Relaxed structures from a DFT study of W on In's site next to a vacancy of In in InGaZnO4 (P2/m); Ga and Zn ordered in rows, on the In site with 6 O at a mean 2.19 Å and the In site with 6 O at a mean 2.19 Å

They can include metastable forms, forms that only their symmetry keeps from distorting, and reference structures, such as a clean host or a free molecule. Many lattices were held, and may come from another functional. Learned potentials proposed many of the starting structures, and made any amorphous part.

A supercell with the defect (24 Ga, 22 In, 96 O, 1 W and 24 Zn atoms, charge +1, net moment 1 μB), relaxed in HSE06:
167
Lattice="-6.6269 -7.6318 8.5523 -6.6422 7.5823 -8.6074 -3.3892 -9.5682 -8.6349" pbc="T T T"
O -9.979 -1.933 -14.915
Ga -8.37 -2.918 -14.679
O -13.354 -5.786 -12.853
O -6.71 -5.786 -12.762
O -8.352 -2.909 -12.762
O -9.996 -0.054 -12.781
O -10.004 -5.732 -12.69
O -11.651 -2.908 -12.681
O -8.308 2.806 -12.671
In -11.681 -4.824 -11.696
In -8.362 -4.827 -11.65
In -10.011 -1.958 -11.66
In -6.687 -1.958 -11.606
In -8.338 0.903 -11.634
O -11.711 -6.746 -10.691
O -8.403 -6.757 -10.565
O -10.024 -3.871 -10.556
O -6.722 -3.89 -10.638
O -8.368 -1.013 -10.648
Ga -14.988 -6.808 -8.688
Zn -11.683 -6.726 -8.718
Zn -5.041 -6.732 -8.665
Zn -8.324 -0.992 -8.661
Zn -10.087 -9.615 -8.557
Ga -8.397 -6.751 -8.622
Ga -10.027 -3.879 -8.628
Zn -6.686 -3.867 -8.646
Ga -5.012 -1.003 -8.564
Ga -6.677 1.858 -8.572
Ga -13.386 -9.643 -8.484
O -13.378 -7.776 -8.501
O -6.778 -7.717 -8.438
O -8.433 -4.868 -8.417
O -10.052 -1.997 -8.428
O -6.712 3.751 -8.412
O -10.006 -7.659 -8.289
O -11.628 -4.793 -8.289
O -4.963 -4.796 -8.321
O -6.624 -1.915 -8.293
O -8.285 0.949 -8.294
O -6.742 -9.611 -6.477
O -15.017 -6.802 -6.511
O -8.396 -6.764 -6.466
O -3.382 -3.893 -6.464
O -11.675 -1.029 -6.53
O -5.009 -1.001 -6.482
O -8.349 4.709 -6.454
O -13.372 -9.613 -6.445
O -9.983 -9.555 -6.364
O -4.95 -6.691 -6.372
O -10.034 -3.861 -6.427
O -6.608 -3.84 -6.41
O -6.692 1.85 -6.448
O -11.616 -6.656 -6.303
O -13.247 -3.822 -6.281
O -8.255 -0.957 -6.329
O -9.941 1.889 -6.324
O -4.926 4.763 -6.261
Ga -8.344 -10.523 -6.158
Zn -9.952 -1.919 -6.158
Zn -5.046 -10.514 -6.05
Ga -10.004 -7.654 -6.137
Zn -6.682 -7.671 -6.084
Ga -3.349 -7.647 -6.097
Ga -11.627 -4.775 -6.133
Zn -8.321 -4.816 -6.11
Ga -4.997 -4.798 -6.143
Ga -6.622 -1.938 -6.126
Zn -3.319 -1.948 -6.078
Ga -8.298 0.925 -6.092
Zn -4.98 0.927 -6.061
Zn -11.68 -10.569 -6.018
Zn -13.314 -7.667 -6.03
Zn -6.656 3.781 -6.028
O -6.465 -2.014 -4.277
O -8.36 -10.516 -4.225
O -10.008 -7.671 -4.207
O -5.012 -4.804 -4.216
O -13.152 -1.865 -4.161
O -8.312 1.07 -4.212
O -9.997 -13.405 -4.105
O -11.647 -10.531 -4.06
O -13.281 -7.661 -4.063
O -6.652 -7.648 -4.103
O -8.313 -4.791 -4.136
O -11.612 -4.722 -4.136
O -3.254 -1.944 -4.092
O -10.367 -1.849 -4.137
O -11.612 0.643 -4.072
O -4.979 0.933 -4.065
In -4.987 -1.028 -3.175
In -9.898 1.875 -3.155
In -11.671 -12.46 -3.076
In -8.353 -12.434 -3.136
In -9.995 -9.576 -3.072
In -6.687 -9.556 -3.095
In -11.64 -6.719 -3.057
In -8.321 -6.697 -3.114
In -5.026 -6.677 -3.085
In -13.319 -3.86 -3.117
In -9.919 -3.861 -3.078
In -6.709 -3.752 -3.103
In -3.368 -3.846 -3.085
In -6.676 1.891 -3.144
W -11.511 -0.998 -3.034
In -1.674 -0.981 -3.044
In -3.345 1.875 -3.025
O -11.694 -14.398 -2.105
O -8.312 -14.441 -2.076
O -6.722 -11.489 -2.11
O -8.348 -8.611 -2.097
O -10.001 -5.777 -2.084
O -3.375 -5.742 -2.064
O -5.007 -2.893 -2.065
O -11.717 -2.638 -2.06
O -9.979 -11.505 -1.988
O -11.637 -8.627 -1.957
O -5.026 -8.591 -1.958
O -13.284 -5.731 -1.976
O -6.67 -5.728 -1.992
O -1.657 -2.873 -1.95
O -3.336 -0.042 -1.952
O -8.384 -3.074 -1.94
O -10.374 -0.195 -1.892
O -6.504 0.043 -1.932
Zn -6.685 -11.476 -0.134
Zn -8.315 -8.609 -0.116
Zn -9.965 -5.763 -0.098
Ga -6.682 -5.734 -0.078
Zn -3.347 -5.728 -0.085
Ga -8.361 -2.924 -0.078
Zn -5.009 -2.876 -0.097
Ga -9.989 -11.512 -0.044
Ga -5.037 -8.608 -0.029
Zn -11.644 -2.9 0.013
Ga -1.687 -2.869 0.006
Ga -3.353 -0.028 -0.004
O -8.372 -12.515 0.121
O -8.409 -1.035 0.139
O -9.943 -15.296 0.18
O -10.013 -9.622 0.153
O -11.685 -6.737 0.154
O -5.082 -6.708 0.176
O -6.726 -3.871 0.219
O -1.721 -0.983 0.161
O -6.629 -9.555 0.281
O -8.252 -6.672 0.308
O -9.962 -3.832 0.314
O -3.288 -3.788 0.312
O -4.953 -0.941 0.322
O -11.601 -0.98 0.403
O -6.678 -5.766 2.226
O -8.359 -2.901 2.165
O -8.217 -8.571 2.286
O -9.876 -5.723 2.285
O -4.928 -2.831 2.274
Zn -4.989 -6.69 2.448
Ga -3.314 -3.801 2.442
Zn -8.316 -12.442 2.501
Ga -6.61 -9.526 2.452
Ga -8.266 -6.691 2.465
Ga -9.935 -3.842 2.483
Zn -6.65 -3.82 2.518
O -8.269 -6.714 4.438
In -6.649 -5.738 5.521
O -6.513 -7.769 6.47
Zn -6.632 -7.654 8.523
